Relaxed point defects in Ag2CdGeS4 (Pmn21)

Each is one defect in a periodic cell, named by the atoms that it adds and removes. Nearby atoms may have rearranged, and its site needn't be the most stable one. Unless it was free, the lattice is the bulk crystal's, which may come from another functional.

One S vacancy (Ag12Cd6Ge6S23, charge +2), relaxed in r2SCAN:
47
Lattice="0 7.0958 -6.656 7.7899 0 -6.656 -7.7899 -7.0958 -6.656" pbc="T T T"
S -0.006 -2.161 -17.843
S 2.076 1.206 -17.54
Ag -2.079 -1.293 -16.587
S 3.705 2.102 -14.56
S 0.226 2.768 -14.332
S -0.032 -4.344 -14.243
S 1.728 -1.156 -14.186
S -1.831 -1.081 -14.108
Cd -3.845 -2.511 -13.434
Ge -0.065 -2.275 -13.445
Ag -1.685 1.43 -13.311
Cd 4.601 4.065 -13.35
Ag 1.744 1.137 -13.078
S 0.006 -2.233 -11.202
S -3.906 -2.721 -10.873
S 3.89 4.329 -10.945
S -2.136 -5.964 -10.782
S -2.059 1.169 -10.821
S 5.7 1.186 -10.775
Ag 2.248 -1.214 -10.716
S 2.027 1.212 -10.617
Cd -0.063 -4.584 -10.298
Ge -3.908 -4.793 -10.085
Ge -3.903 2.261 -10.139
Ag -5.733 -1.183 -10.034
Ag -2.032 -1.243 -10.026
Ge 3.899 2.296 -10.033
Cd -0.072 2.583 -10.004
Ag 2.224 5.931 -10.012
S -3.862 -4.923 -7.853
S 3.943 2.255 -7.815
S -1.971 -1.255 -7.508
S 6.014 -1.125 -7.473
S -0.192 2.758 -7.469
S 1.853 5.902 -7.528
Cd -4.146 -2.642 -6.829
Ge 0.043 4.879 -6.755
Ag -5.975 -5.835 -6.723
Ge -0.672 -2.714 -6.564
Ag -2.124 1.152 -6.598
Ag 5.957 1.305 -6.574
Ag 1.888 1.848 -6.512
S 0.113 -2.267 -4.6
S -3.681 -2.759 -4.259
S 2.048 1.216 -4.157
Cd -0.027 2.626 -3.491
Ag -1.813 -1.222 -3.291

One S vacancy (Ag12Cd6Ge6S23, charge -2), loosely relaxed in r2SCAN:
47
Lattice="0 7.0958 -6.656 7.7899 0 -6.656 -7.7899 -7.0958 -6.656" pbc="T T T"
S 1.955 1.297 -17.452
Ag -2.034 -1.171 -16.756
S 3.834 2.22 -14.535
S -0.023 -4.437 -14.38
S -1.793 -1.198 -14.26
S 1.833 -1.244 -14.263
S -0.011 2.674 -14.022
Cd -3.782 -2.512 -13.483
Cd 3.909 4.504 -13.471
Ag -1.936 1.141 -13.307
Ag 1.791 1.075 -13.307
Ge 0.014 -2.382 -13.204
S 3.737 -2.675 -10.867
S -3.69 -2.61 -10.879
S 3.888 4.305 -10.897
S -1.912 -5.759 -10.765
S -2.15 1.132 -10.775
S 5.682 1.138 -10.833
S 2.051 1.052 -10.749
Cd -0.03 2.483 -10.193
Ge -3.772 -4.711 -10.109
Cd 0.029 -3.888 -10.061
Ag -1.389 -1.507 -10.058
Ag 1.418 -1.508 -10.061
Ag -5.664 -1.18 -10.111
Ge 3.869 2.224 -10.081
Ge -3.967 2.298 -10.126
Ag 2.136 5.951 -10.003
S -3.904 -4.828 -7.878
S 3.887 2.229 -7.847
S -0.035 2.708 -7.597
S 5.98 -1.193 -7.472
S 1.84 5.888 -7.486
S -1.765 -1.219 -7.421
S 1.817 -1.229 -7.401
Cd -3.919 -2.502 -6.82
Ge 0.02 4.788 -6.799
Ag -6.014 -5.807 -6.652
Ag -1.933 1.231 -6.686
Ag 1.817 1.221 -6.729
Ge 0.017 -2.337 -6.643
Ag 5.97 1.292 -6.611
S 0.041 4.833 -4.578
S 0.028 -2.228 -4.404
S 2.226 1.261 -4.228
Cd 0.034 2.512 -3.539
Ag -2.124 -1.314 -3.325

One S vacancy (Ag12Cd6Ge6S23, charge +1, atomic moments summing to 0.7 μB), loosely relaxed in r2SCAN:
47
Lattice="0 7.0958 -6.656 7.7899 0 -6.656 -7.7899 -7.0958 -6.656" pbc="T T T"
S 0.01 -2.159 -17.836
Ag -2.075 -1.26 -16.6
S 3.716 2.077 -14.579
S 0.337 2.876 -14.364
S -0.039 -4.349 -14.274
S 1.709 -1.139 -14.182
S -1.838 -1.086 -14.119
Ge -0.069 -2.284 -13.458
Cd -3.851 -2.504 -13.433
Cd 4.617 4.019 -13.358
Ag -1.615 1.426 -13.344
Ag 1.661 1.183 -13.078
S -0.033 -2.265 -11.225
S -3.902 -2.71 -10.882
S -5.692 1.207 -10.921
S 3.931 4.316 -10.948
S -2.121 -5.938 -10.801
S 5.7 1.147 -10.752
S -2.027 1.183 -10.822
Ag 2.178 -1.206 -10.707
S 2.017 1.224 -10.617
Cd -0.026 -4.589 -10.198
Ge -3.884 2.262 -10.155
Ge -3.895 -4.78 -10.084
Ag -5.722 -1.164 -10.023
Ag -2.022 -1.228 -9.985
Ge 3.903 2.281 -10.042
Cd -0.07 2.673 -9.998
Ag 2.196 5.902 -10.039
S -3.843 -4.878 -7.859
S 3.934 2.264 -7.818
S -1.93 -1.239 -7.506
S 6.008 -1.138 -7.472
S 1.852 5.912 -7.53
S -0.201 2.761 -7.444
Cd -4.083 -2.536 -6.871
Ag -5.951 -5.802 -6.755
Ge 0.047 4.884 -6.752
Ag -2.136 1.102 -6.582
Ag 5.946 1.293 -6.597
Ag 1.884 1.84 -6.51
Ge -1.007 -2.98 -6.388
S 0.174 -2.249 -4.603
S -3.737 -2.739 -4.238
S 2.069 1.214 -4.153
Cd -0.031 2.609 -3.523
Ag -1.764 -1.307 -3.301

One S vacancy (Ag12Cd6Ge6S23, charge -1, atomic moments summing to 0.7 μB), loosely relaxed in r2SCAN:
47
Lattice="0 7.0958 -6.656 7.7899 0 -6.656 -7.7899 -7.0958 -6.656" pbc="T T T"
S 2.061 1.221 -17.425
Ag -2.031 -1.27 -16.659
S 3.914 2.286 -14.529
S -1.789 -1.138 -14.158
S -0.027 -4.264 -14.145
S 1.818 -1.163 -14.147
S -0.009 2.654 -14.038
Cd -3.818 -2.5 -13.488
Cd 3.884 4.589 -13.488
Ag -2.016 1.244 -13.273
Ag 1.933 1.221 -13.266
Ge 0.005 -2.193 -13.088
S -7.737 -2.229 -11.202
S -3.714 -2.65 -10.874
S 3.76 -2.663 -10.905
S 3.862 4.366 -10.906
S -2.008 -5.877 -10.756
S -2.088 1.185 -10.768
S 5.72 1.219 -10.813
S 2.067 1.113 -10.746
Ag -1.325 -1.911 -10.313
Ag 1.406 -1.875 -10.256
Cd 0.009 2.583 -10.191
Ge -3.834 -4.758 -10.103
Ge -3.89 2.32 -10.116
Ge 3.864 2.278 -10.098
Cd 0.049 -4.343 -10.011
Ag -5.678 -1.248 -9.992
Ag 2.068 5.946 -9.986
S -3.971 -4.81 -7.874
S 3.886 2.261 -7.859
S -1.743 -1.231 -7.668
S 1.782 -1.229 -7.62
S -0.019 2.722 -7.589
S 5.995 -1.161 -7.477
S 1.824 5.919 -7.47
Cd -3.875 -2.465 -6.869
Ge 0.008 -2.31 -6.761
Ge 0.014 4.792 -6.78
Ag -1.896 1.152 -6.684
Ag 1.832 1.185 -6.722
Ag -6.058 -5.824 -6.627
Ag 5.954 1.299 -6.618
S -0.01 -2.155 -4.526
S 2.116 1.282 -4.197
Cd 0.006 2.607 -3.364
Ag -2.116 -1.251 -3.335

One Ag vacancy (Ag11Cd6Ge6S24, charge -1), relaxed in r2SCAN:
47
Lattice="0 7.0958 -6.656 7.7899 0 -6.656 -7.7899 -7.0958 -6.656" pbc="T T T"
Ag -1.996 -1.251 -16.646
S 3.877 2.249 -14.519
S -0.049 2.699 -14.249
S 0.187 -4.406 -14.129
S -1.813 -1.183 -14.13
S 1.81 -1.177 -14.133
Cd -3.92 -2.545 -13.469
Cd 3.937 4.552 -13.46
Ge 0.002 -2.322 -13.443
Ag -2.03 1.315 -13.342
Ag 1.809 1.258 -13.32
S -7.762 -2.284 -11.183
S -0.018 -2.218 -11.198
S -5.661 1.219 -10.975
S -3.916 -2.727 -10.887
S 3.886 4.379 -10.883
S -2.073 -5.896 -10.809
S -2.086 1.199 -10.812
S 2.105 1.194 -10.807
S 5.742 1.191 -10.78
Cd 0.077 -4.562 -10.208
Ge -3.888 -4.796 -10.061
Ge -3.933 2.287 -10.111
Ge 3.92 2.301 -10.089
Cd -0.001 2.559 -10.143
Ag 2.045 -1.253 -10.009
Ag -2.052 -1.243 -9.974
Ag -5.748 -1.131 -10.007
Ag 2.046 5.892 -9.907
S -4.104 -4.946 -7.864
S 3.92 2.22 -7.857
S -0.034 2.695 -7.571
S -1.839 -1.223 -7.463
S 1.807 -1.217 -7.495
S 6.023 -1.183 -7.447
S 1.819 5.954 -7.422
Cd -3.931 -2.657 -6.834
Ge -0.007 -2.326 -6.779
Ge 0.063 4.782 -6.767
Ag 1.839 1.248 -6.686
Ag 6.016 1.324 -6.669
Ag -1.91 1.233 -6.631
S 0.038 -2.236 -4.544
S -3.869 -2.719 -4.24
S 2.105 1.187 -4.194
Cd 0.056 2.552 -3.357
Ag -2 -1.269 -3.293

One Cd vacancy (Ag12Cd5Ge6S24, charge -2), relaxed in r2SCAN:
47
Lattice="0 7.0958 -6.656 7.7899 0 -6.656 -7.7899 -7.0958 -6.656" pbc="T T T"
S -0.001 -2.208 -17.848
S 2.046 1.244 -17.408
Ag -2.079 -1.185 -16.648
S 3.898 2.215 -14.533
S 0.002 2.777 -14.389
S -0.016 -4.347 -14.241
S -1.789 -1.164 -14.133
S 1.816 -1.187 -14.121
Cd 3.905 4.529 -13.524
Cd -3.833 -2.532 -13.405
Ag 1.717 1.304 -13.359
Ge 0.009 -2.283 -13.331
Ag -1.779 1.354 -13.343
S -0.002 -2.523 -11.177
S -3.917 -2.732 -10.854
S 3.895 4.353 -10.928
S -2.083 -5.897 -10.775
S 2.092 1.146 -10.825
S -2.04 1.164 -10.816
S 5.706 1.184 -10.794
Cd 0.01 2.556 -10.179
Ge -3.869 -4.844 -10.112
Ge -3.912 2.242 -10.137
Ge 3.878 2.288 -10.106
Ag -1.881 -1.314 -10.019
Ag 1.896 -1.339 -10.047
Ag -5.71 -1.14 -10.002
Ag 2.098 5.892 -9.965
S -3.941 -4.897 -7.863
S 3.873 2.26 -7.87
S -0.007 2.734 -7.578
S -1.796 -1.202 -7.474
S 1.814 -1.198 -7.493
S 5.997 -1.157 -7.466
S 1.832 5.915 -7.455
Cd -3.891 -2.584 -6.819
Ge 0.012 -2.371 -6.778
Ge 0.015 4.809 -6.763
Ag -1.883 1.235 -6.655
Ag 1.825 1.226 -6.662
Ag 5.899 1.343 -6.569
Ag -5.981 -5.785 -6.548
S 0.048 -2.217 -4.526
S -3.866 -2.74 -4.237
S 2.029 1.214 -4.15
Cd -0.014 2.602 -3.453
Ag -2.014 -1.278 -3.31

One Cd vacancy (Ag12Cd5Ge6S24, charge -1, atomic moments summing to 0.8 μB), relaxed in r2SCAN:
47
Lattice="0 7.0958 -6.656 7.7899 0 -6.656 -7.7899 -7.0958 -6.656" pbc="T T T"
S 0.013 -2.209 -17.844
S 2.066 1.213 -17.439
Ag -2.08 -1.194 -16.671
S 3.877 2.212 -14.518
S -0.041 2.764 -14.403
S -0.028 -4.363 -14.245
S -1.794 -1.168 -14.14
S 1.817 -1.183 -14.127
Cd 3.916 4.531 -13.499
Cd -3.857 -2.527 -13.411
Ge 0.005 -2.288 -13.367
Ag 1.709 1.334 -13.383
Ag -1.779 1.345 -13.329
S 0.037 -2.525 -11.193
S 3.882 4.355 -10.911
S -3.879 -2.711 -10.828
S 2.088 1.148 -10.842
S -2.039 1.172 -10.804
S 5.697 1.173 -10.799
S -2.051 -5.884 -10.749
Cd 0.027 2.561 -10.151
Ge -3.847 -4.847 -10.101
Ag -1.831 -1.33 -10.069
Ge -3.918 2.234 -10.117
Ge 3.878 2.283 -10.1
Ag 1.906 -1.323 -10.044
Ag -5.717 -1.152 -10.01
Ag 2.079 5.907 -9.971
S 3.869 2.257 -7.862
S -3.917 -4.892 -7.836
S -0.002 2.725 -7.562
S -1.789 -1.198 -7.498
S 1.806 -1.22 -7.494
S 5.995 -1.159 -7.465
S 1.822 5.929 -7.458
Cd -3.882 -2.558 -6.807
Ge -0.001 -2.372 -6.773
Ge 0.014 4.808 -6.764
Ag -1.886 1.24 -6.657
Ag 1.836 1.205 -6.653
Ag -5.984 -5.747 -6.574
Ag 5.879 1.342 -6.549
S 0.029 -2.219 -4.526
S -3.901 -2.742 -4.222
S 2.047 1.237 -4.141
Cd -0.033 2.591 -3.471
Ag -2.026 -1.29 -3.314

One Ge vacancy (Ag12Cd6Ge5S24, charge -4), relaxed in r2SCAN:
47
Lattice="0 7.0958 -6.656 7.7899 0 -6.656 -7.7899 -7.0958 -6.656" pbc="T T T"
Ag -2.054 -1.246 -16.642
S 3.868 2.312 -14.546
S -0.041 -4.401 -14.287
S 0.024 2.83 -14.193
S 1.871 -1.302 -14.107
S -1.788 -1.203 -14.133
Cd 3.672 4.672 -13.558
Cd -3.855 -2.554 -13.464
Ge 0.03 -2.336 -13.407
Ag 1.674 1.198 -13.436
Ag -1.654 1.309 -13.333
S 0.01 -2.316 -11.202
S -7.745 -2.242 -11.133
S -3.885 -2.743 -10.908
S -5.675 1.193 -10.858
S 2.062 1.246 -10.866
S 3.879 4.407 -10.915
S -2.103 -5.909 -10.849
S 5.659 1.145 -10.796
S -2.073 1.209 -10.828
Ge -3.912 -4.818 -10.09
Ge -3.868 2.33 -10.113
Ge 3.866 2.327 -10.15
Cd -0.015 2.766 -10.126
Cd 0.024 -4.594 -9.911
Ag -5.691 -1.192 -9.945
Ag -2.009 -1.229 -9.907
Ag 2.129 -1.191 -9.902
Ag 1.805 5.762 -9.926
S -3.875 -4.893 -7.87
S 3.836 2.288 -7.899
S -1.691 -1.211 -7.512
S 1.724 -1.176 -7.51
S -0.064 2.708 -7.461
S 5.977 -1.183 -7.373
S 1.835 5.911 -7.411
Cd -3.594 -2.513 -6.854
Ag 1.776 1.124 -6.768
Ag -5.951 -5.787 -6.69
Ag -2.043 1.065 -6.703
Ag 5.835 1.288 -6.691
Ge 0.003 4.788 -6.727
S -0.024 -2.202 -4.623
S -3.906 -2.715 -4.282
S 2.095 1.158 -4.171
Cd -0.027 2.481 -3.572
Ag -1.814 -1.394 -3.191

One Ge vacancy (Ag12Cd6Ge5S24, charge -3, atomic moments summing to 0.7 μB), relaxed in r2SCAN:
47
Lattice="0 7.0958 -6.656 7.7899 0 -6.656 -7.7899 -7.0958 -6.656" pbc="T T T"
S 0.037 -2.241 -17.792
Ag -2.066 -1.26 -16.655
S 3.853 2.289 -14.535
S -0.03 -4.4 -14.278
S 0.027 2.868 -14.189
S 1.866 -1.278 -14.105
S -1.791 -1.196 -14.14
Cd -3.857 -2.574 -13.474
Ag 1.654 1.208 -13.453
Cd 3.735 4.623 -13.509
Ge 0.028 -2.33 -13.42
Ag -1.664 1.318 -13.325
S -0.019 -2.31 -11.21
S -3.894 -2.744 -10.916
S -5.665 1.21 -10.854
S 2.047 1.225 -10.855
S 3.849 4.391 -10.885
S -2.087 -5.913 -10.836
S 5.662 1.147 -10.792
S -2.047 1.233 -10.817
Ge -3.898 -4.816 -10.089
Ge -3.859 2.338 -10.105
Ge 3.86 2.301 -10.136
Cd 0.003 2.798 -10.137
Ag -5.694 -1.185 -9.951
Ag 2.035 -1.198 -9.979
Cd 0.027 -4.579 -9.927
Ag -2.045 -1.233 -9.91
Ag 1.783 5.777 -9.906
S -3.856 -4.876 -7.865
S 3.81 2.233 -7.877
S -1.697 -1.195 -7.519
S 1.754 -1.219 -7.547
S -0.066 2.701 -7.482
S 5.973 -1.194 -7.4
S 1.829 5.903 -7.404
Cd -3.611 -2.489 -6.836
Ag -5.928 -5.788 -6.69
Ag -2.047 1.069 -6.687
Ag 1.77 1.095 -6.733
Ag 5.859 1.286 -6.68
Ge -0.001 4.776 -6.724
S 0.018 -2.184 -4.685
S -3.879 -2.686 -4.238
S 2.097 1.153 -4.159
Cd -0.024 2.493 -3.557
Ag -1.762 -1.382 -3.231

One interstitial S atom (Ag12Cd6Ge6S25, charge -2), loosely relaxed in r2SCAN:
49
Lattice="0 7.0958 -6.656 7.7899 0 -6.656 -7.7899 -7.0958 -6.656" pbc="T T T"
S 0.003 -2.344 -17.674
Ag -1.846 -1.023 -16.569
S 3.695 2 -14.477
S 5.842 4.927 -14.503
S -0.028 2.877 -14.427
S 1.843 -0.891 -14.072
S -0.098 -4.031 -14.029
S -1.831 -0.877 -14.043
Ag -5.477 0.571 -13.81
Ge 0.017 -1.958 -13.393
Cd 3.701 4.277 -13.323
S -0.079 -6.918 -13.201
Cd -3.465 -2.684 -13.212
Ag 1.5 1.519 -13.052
Ag -1.743 1.589 -13.139
Cd -0.03 -4.806 -11.345
S 0.002 -2.205 -11.153
S -5.497 1.191 -11.064
S -2.322 -5.875 -10.959
S 3.76 -2.678 -10.798
S 5.673 1.276 -10.809
S 3.986 4.418 -10.796
S -3.875 -2.595 -10.702
S -1.978 1.333 -10.668
S 2.033 1.279 -10.645
Ge -3.896 -4.698 -9.973
Ag -5.889 -1.039 -9.966
Ge -3.902 2.316 -10.024
Ge 3.884 2.359 -9.996
Ag 2.125 5.99 -10.012
Ag 1.926 -1.157 -9.814
Ag -1.911 -1.115 -9.848
Cd 0.004 2.712 -9.711
S 4.061 2.171 -7.774
S -3.917 -4.734 -7.739
Ag 5.475 0.259 -7.606
S 2.158 5.177 -7.619
S 1.818 -1.19 -7.316
S -1.846 -1.149 -7.327
S 0.133 2.602 -7.214
Cd -4.007 -2.434 -6.698
Ge -0.028 -2.315 -6.68
Ag -1.92 1.36 -6.698
Ge 0.064 4.962 -6.637
Ag 2.041 1.247 -6.509
S 0.031 -2.221 -4.443
S 2.037 1.303 -3.982
Ag -2.125 -1.118 -3.522
Cd -0.062 2.53 -3.202

One interstitial S atom (Ag12Cd6Ge6S25, charge -1, atomic moments summing to 0.8 μB), loosely relaxed in r2SCAN:
49
Lattice="0 7.0958 -6.656 7.7899 0 -6.656 -7.7899 -7.0958 -6.656" pbc="T T T"
Ag -1.827 -1.061 -16.606
S 3.768 1.984 -14.511
S 0.005 2.905 -14.453
S 5.74 5.087 -14.319
S -1.785 -0.918 -14.089
S 1.882 -0.912 -14.081
S -0.021 -4.061 -13.997
Ag -5.527 0.746 -13.587
Ge 0.061 -1.968 -13.393
S -0.084 -6.938 -13.252
Cd 3.568 4.213 -13.317
Cd -3.444 -2.676 -13.244
Ag -1.66 1.542 -13.197
Ag 1.535 1.514 -13.115
Cd -0.081 -4.702 -11.21
S 0.003 -2.142 -11.148
S -2.303 -5.908 -10.988
S -7.76 -2.372 -11.043
S -5.598 1.19 -10.981
S 3.768 -2.697 -10.837
S 5.691 1.214 -10.769
S 3.996 4.377 -10.811
S -3.869 -2.648 -10.733
S 2.053 1.232 -10.7
S -2.026 1.289 -10.737
Ge -3.911 2.313 -10.061
Ge -3.904 -4.749 -10.005
Ag -5.847 -1.119 -9.95
Ge 3.886 2.321 -10.026
Ag 2.119 5.877 -9.998
Cd 0.005 2.663 -9.904
Ag 1.971 -1.194 -9.807
Ag -1.955 -1.135 -9.849
S -3.845 -4.765 -7.767
S 3.929 2.195 -7.784
S 2.199 5.391 -7.534
Ag 5.441 0.385 -7.443
S 0.128 2.721 -7.382
S -1.842 -1.098 -7.343
S 1.807 -1.147 -7.322
Cd -3.957 -2.449 -6.74
Ge -0.04 -2.28 -6.715
Ag -1.838 1.405 -6.645
Ge 0.079 4.954 -6.643
Ag 1.878 1.271 -6.467
S 0.007 -2.202 -4.472
S 2.027 1.233 -3.958
Ag -2.116 -1.196 -3.401
Cd -0.054 2.51 -3.186

One interstitial Cd atom (Ag12Cd7Ge6S24, charge +2), loosely relaxed in r2SCAN:
49
Lattice="0 7.0958 -6.656 7.7899 0 -6.656 -7.7899 -7.0958 -6.656" pbc="T T T"
Ag -2.035 -1.237 -16.689
S 3.972 2.037 -14.567
S 0.153 -4.34 -14.259
S -1.689 -1.153 -14.194
S 0.136 2.772 -14.233
S 1.928 -1.184 -14.093
Cd 3.988 4.299 -13.602
Cd -3.78 -2.417 -13.44
Ge 0.102 -2.246 -13.408
Ag 1.87 1.245 -13.264
Ag -1.713 1.286 -13.34
S 0.039 -2.212 -11.188
S -7.696 -2.104 -11.191
S 3.975 4.317 -10.965
S -2.041 -5.845 -10.879
S -3.815 -2.614 -10.888
S -5.61 1.181 -10.868
S -1.976 1.181 -10.863
S 2.147 1.169 -10.77
S 5.783 1.169 -10.737
Cd 0.066 2.574 -10.199
Ge -3.817 -4.651 -10.065
Cd 0.208 -4.487 -10.127
Ge -3.789 2.263 -10.139
Ge 3.95 2.269 -10.098
Ag 2.094 -1.252 -9.972
Ag 2.163 5.828 -9.969
Ag -5.666 -1.178 -9.913
Ag -1.933 -1.188 -9.924
S -3.736 -4.792 -7.864
S 3.896 2.312 -7.825
S -0.069 2.844 -7.612
S -1.649 -1.14 -7.458
S 6.026 -1.14 -7.481
S 1.898 5.972 -7.498
S 1.997 -1.16 -7.443
Cd -3.728 -2.497 -6.759
Cd 6.033 1.36 -6.807
Ge 0.103 4.883 -6.755
Ag -5.759 -5.79 -6.693
Ge 0.147 -2.259 -6.744
Ag -1.769 1.253 -6.572
Ag 1.759 1.632 -6.53
Ag 3.672 -0.21 -5.575
S 0.12 -2.196 -4.518
S -3.835 -2.732 -4.199
S 2.132 1.298 -4.052
Cd -0.043 2.695 -3.539
Ag -1.954 -1.292 -3.347

One interstitial Cd atom (Ag12Cd7Ge6S24, charge +1, atomic moments summing to 0.7 μB), loosely relaxed in r2SCAN:
49
Lattice="0 7.0958 -6.656 7.7899 0 -6.656 -7.7899 -7.0958 -6.656" pbc="T T T"
Ag -2.041 -1.202 -16.686
S 3.95 2.159 -14.556
S 0.105 -4.364 -14.23
S -1.723 -1.187 -14.185
S 0.092 2.754 -14.219
S 1.897 -1.185 -14.13
Cd 4.024 4.478 -13.668
Cd -3.753 -2.569 -13.422
Ge 0.082 -2.257 -13.418
Ag -1.749 1.245 -13.319
Ag 1.872 1.251 -13.293
S 0.057 -2.179 -11.201
S -7.709 -2.116 -11.221
S 3.988 4.414 -11.051
S -3.804 -2.615 -10.86
S -5.606 1.204 -10.86
S -1.979 1.193 -10.834
S 2.158 1.165 -10.816
S 5.789 1.196 -10.788
S -1.956 -5.779 -10.745
Cd 0.107 2.56 -10.202
Cd 0.229 -4.432 -10.096
Ge -3.79 2.291 -10.129
Ge 3.95 2.333 -10.097
Ge -3.811 -4.651 -10.026
Ag -5.688 -1.182 -9.957
Ag 2.097 -1.22 -9.982
Ag -1.918 -1.193 -9.914
Ag 2.164 5.837 -9.947
S -3.767 -4.796 -7.819
S 3.905 2.179 -7.764
S 6.164 -1.134 -7.589
S -0.018 2.798 -7.613
S 1.88 -1.131 -7.498
S 1.991 5.92 -7.474
S -1.72 -1.149 -7.441
Cd -3.785 -2.496 -6.755
Ge 0.099 -2.267 -6.761
Ge 0.161 4.848 -6.789
Ag -5.808 -5.83 -6.699
Cd 6.014 1.281 -6.685
Ag -1.8 1.277 -6.615
Ag 1.736 1.435 -6.563
Ag 3.724 -0.214 -5.488
S 0.134 -2.213 -4.533
S -3.835 -2.71 -4.204
S 2.129 1.327 -4.015
Cd -0.051 2.694 -3.519
Ag -1.934 -1.245 -3.435

One interstitial Ge atom (Ag12Cd6Ge7S24, charge +4), loosely relaxed in r2SCAN:
49
Lattice="0 7.0958 -6.656 7.7899 0 -6.656 -7.7899 -7.0958 -6.656" pbc="T T T"
S 0.029 -2.106 -17.789
S 2.086 1.118 -17.34
Ag -2.127 -1.311 -16.726
S 3.899 2.122 -14.483
S -0.214 -4.428 -14.297
S -1.983 -1.051 -14.191
S -0.036 2.769 -14.085
S 1.744 -1.433 -13.973
Ge -0.343 -2.325 -13.579
Cd -4.092 -2.441 -13.531
Ag 1.846 1.151 -13.349
Cd 4.039 4.424 -13.344
Ag -1.995 1.332 -13.233
Ge 2.058 -3.215 -12.349
S 0.11 -2.464 -11.264
S -3.805 -2.685 -10.94
S -2.153 -5.971 -10.836
S -2.001 1.174 -10.764
S 2.051 1.202 -10.843
S 5.628 1.205 -10.813
S 3.745 4.398 -10.833
Ge -3.94 -4.8 -10.205
Ge 3.838 2.324 -10.074
Cd 0.07 2.641 -10.127
Ag -2.038 -1.285 -9.952
Ge -3.828 2.192 -10.035
Cd -0.16 -4.742 -9.918
Ag 2.119 -1.094 -9.889
Ag 1.982 5.993 -9.941
Ag -5.648 -1.421 -9.807
S -3.978 -4.857 -7.924
S 3.787 2.318 -7.837
S 0.086 2.898 -7.559
S 5.923 -1.177 -7.488
S -1.418 -0.906 -7.547
S 2.069 -1.213 -7.424
S 1.735 6.192 -7.438
Cd -2.943 -2.755 -7.234
Ag 1.783 1.228 -6.77
Ge 0.237 -2.209 -6.717
Ag 5.717 1.232 -6.685
Ge -0.009 4.959 -6.715
Ag -1.767 1.566 -6.57
Ag -6.015 -5.657 -6.476
S -0.017 -2.135 -4.5
S -3.863 -2.784 -4.392
S 2.022 1.258 -4.228
Cd -0.073 2.597 -3.611
Ag -2.014 -1.199 -3.315

One interstitial Ge atom (Ag12Cd6Ge7S24, charge +2), loosely relaxed in r2SCAN:
49
Lattice="0 7.0958 -6.656 7.7899 0 -6.656 -7.7899 -7.0958 -6.656" pbc="T T T"
S 2.104 1.292 -17.44
Ag -2.004 -1.3 -16.662
S 3.92 2.29 -14.471
S 0.068 2.738 -14.255
S -0.034 -4.348 -14.197
S 1.812 -1.169 -14.169
S -1.833 -1.195 -14.135
Cd -3.924 -2.737 -13.624
Ag -1.823 1.323 -13.496
Ge 0.02 -2.272 -13.414
Cd 3.925 4.597 -13.387
Ag 1.877 1.241 -13.346
Ge -3.8 -0.012 -12.142
S -7.721 -2.19 -11.171
S -0.014 -2.125 -11.191
S -3.912 -2.779 -10.975
S 3.873 -2.61 -10.881
S 2.128 1.168 -10.87
S -2.087 -5.938 -10.762
S 5.758 1.205 -10.835
S -2.134 1.28 -10.83
S 3.871 4.373 -10.831
Ge -3.912 -4.849 -10.092
Cd -0.148 -4.399 -10.147
Ge 3.934 2.268 -10.123
Cd 0.301 2.718 -10.099
Ag -5.628 -1.168 -10.011
Ag -2.168 -1.202 -10.022
Ge -3.906 2.483 -10
Ag 1.955 5.833 -10.036
Ag 2.004 -1.189 -9.916
S 3.855 2.072 -7.896
S -3.933 -4.777 -7.845
S -0.004 2.757 -7.584
S -1.787 -1.166 -7.547
S 1.816 5.902 -7.511
S 1.826 -1.177 -7.441
S 5.99 -1.142 -7.426
Cd -3.865 -2.447 -6.793
Ge 0.01 -2.278 -6.786
Ag -5.993 -5.834 -6.711
Ag -1.837 1.254 -6.663
Ge -0.007 4.82 -6.743
Ag 1.741 1.242 -6.612
Ag 5.907 1.294 -6.595
S -0.11 -2.193 -4.56
S 2.063 1.175 -4.119
Cd 0.005 2.602 -3.471
Ag -2.067 -1.167 -3.237

One interstitial Ge atom (Ag12Cd6Ge7S24, charge +1, atomic moments summing to 0.6 μB), loosely relaxed in r2SCAN:
49
Lattice="0 7.0958 -6.656 7.7899 0 -6.656 -7.7899 -7.0958 -6.656" pbc="T T T"
S 2.081 1.341 -17.399
Ag -1.979 -1.301 -16.62
S 3.908 2.343 -14.462
S -0.014 -4.365 -14.201
S 1.805 -1.161 -14.203
S 0.069 2.758 -14.245
S -1.83 -1.186 -14.105
Cd -3.909 -2.724 -13.563
Ag -1.824 1.362 -13.452
Ge 0.023 -2.277 -13.434
Ag 1.882 1.227 -13.367
Cd 3.905 4.638 -13.366
Ge -3.809 -0.017 -12.131
S -7.74 -2.236 -11.172
S 0.019 -2.159 -11.205
S -3.89 -2.819 -10.96
S 3.87 -2.59 -10.902
S 2.115 1.19 -10.873
S -2.083 -5.976 -10.772
S 5.739 1.202 -10.842
S -2.097 1.345 -10.768
S 3.875 4.388 -10.813
Ge -3.914 -4.854 -10.136
Cd -0.163 -4.427 -10.144
Ge 3.923 2.279 -10.12
Cd 0.189 2.662 -10.131
Ag -5.671 -1.191 -10.047
Ag -2.065 -1.215 -10.04
Ge -3.907 2.5 -10.004
Ag 1.944 5.822 -9.982
Ag 2.004 -1.176 -9.919
S -3.922 -4.747 -7.922
S 3.865 2.089 -7.891
S -1.804 -1.159 -7.554
S -0.017 2.739 -7.591
S 1.813 5.892 -7.471
S 1.812 -1.154 -7.445
S 5.99 -1.15 -7.436
Cd -3.889 -2.461 -6.832
Ge -0.007 -2.261 -6.787
Ag -5.941 -5.818 -6.714
Ag -1.865 1.24 -6.679
Ge -0.01 4.8 -6.746
Ag 1.761 1.267 -6.611
Ag 5.926 1.288 -6.6
S -0.081 -2.191 -4.56
S 2.059 1.133 -4.132
Cd 0.021 2.554 -3.466
Ag -2.053 -1.177 -3.255
